Relaxed structures from a DFT study of a vacancy of Ti in TiSi2 (Fddd)

They can include metastable forms and reference structures, such as a clean host or a free molecule. Learned potentials proposed many of the starting structures, and made any amorphous part.

A periodic cell (Si64Ti31), relaxed in PBEsol:
95
Lattice="0 8.1787 -8.4994 0 -8.1787 -8.4994 -9.5211 8.1787 0" pbc="T T T"
Si -1.188 -0.736 -14.876
Ti -1.188 2.041 -14.877
Si -3.573 3.38 -14.878
Si -5.963 4.793 -14.875
Ti -8.331 6.135 -14.873
Si -8.325 8.882 -14.878
Si -0.002 -2.774 -12.756
Si -2.377 -1.328 -12.755
Si -4.756 2.752 -12.753
Ti -7.162 4.063 -12.758
Ti -2.384 4.082 -12.757
Si -4.763 5.418 -12.753
Si -7.135 6.843 -12.753
Ti -9.513 8.18 -12.757
Si -7.142 9.51 -12.753
Si -2.38 1.331 -12.748
Si -9.518 10.931 -12.748
Si -1.174 -4.816 -10.631
Ti -1.194 -2.048 -10.627
Si -3.572 -0.7 -10.64
Si -5.949 0.705 -10.626
Si -1.174 0.721 -10.623
Ti -8.341 2.053 -10.64
Ti -3.556 2.052 -10.613
Si -5.949 3.377 -10.627
Si -1.203 3.362 -10.623
Si -8.338 4.794 -10.63
Si -3.559 4.794 -10.622
Ti -5.949 6.131 -10.626
Ti -1.183 6.131 -10.626
Si -8.338 7.468 -10.622
Si -3.56 7.468 -10.63
Si -5.949 8.885 -10.627
Ti -8.342 10.21 -10.614
Si -8.326 12.962 -10.64
Si -2.38 -5.427 -8.506
Si -2.377 -2.767 -8.498
Si -4.756 -1.345 -8.499
Si -0.003 -1.322 -8.497
Ti -7.137 -0.005 -8.499
Ti -2.385 -0.036 -8.526
Si -9.518 1.331 -8.506
Si -4.753 1.334 -8.507
Si -7.142 2.751 -8.5
Ti -9.514 4.082 -8.496
Ti -4.735 4.063 -8.494
Si -7.136 5.419 -8.499
Si -2.374 5.405 -8.496
Si -4.763 6.843 -8.499
Si 0.001 6.85 -8.498
Ti -7.163 8.199 -8.494
Ti -2.384 8.18 -8.496
Si -4.756 9.511 -8.5
Si -7.144 10.928 -8.507
Ti -9.513 12.297 -8.526
Si -7.142 13.607 -8.5
Si -0.087 1.392 -8.421
Si -2.29 2.69 -8.42
Si -1.188 -3.36 -6.377
Ti -3.567 -2.052 -6.372
Si -5.935 -0.71 -6.375
Si -1.189 -0.701 -6.376
Si -3.557 0.702 -6.395
Ti -5.932 2.042 -6.377
Si -8.325 3.381 -6.375
Si -3.557 3.381 -6.359
Si -5.935 4.793 -6.378
Si -1.187 4.784 -6.377
Ti -8.331 6.128 -6.38
Ti -3.567 6.135 -6.38
Si -5.964 7.469 -6.378
Si -8.342 8.882 -6.359
Si -3.573 8.882 -6.375
Ti -5.966 10.22 -6.377
Si -8.341 11.559 -6.395
Si 0 -2.767 -4.255
Si -2.374 -1.322 -4.256
Ti -4.735 0.02 -4.259
Si -2.29 1.394 -4.336
Si -0.086 2.69 -4.336
Ti -7.138 4.088 -4.255
Si -4.757 5.428 -4.254
Si -7.142 6.835 -4.253
Ti -4.76 8.175 -4.254
Si -4.754 2.75 -4.247
Ti -2.385 4.12 -4.228
Ti -9.513 8.144 -4.227
Si -7.144 9.513 -4.247
Si -1.203 0.722 -2.131
Ti -3.557 2.031 -2.141
Si -5.949 3.378 -2.128
Si -3.571 4.783 -2.114
Ti -5.949 6.131 -2.127
Si -8.327 7.48 -2.113
Ti -4.76 4.088 0
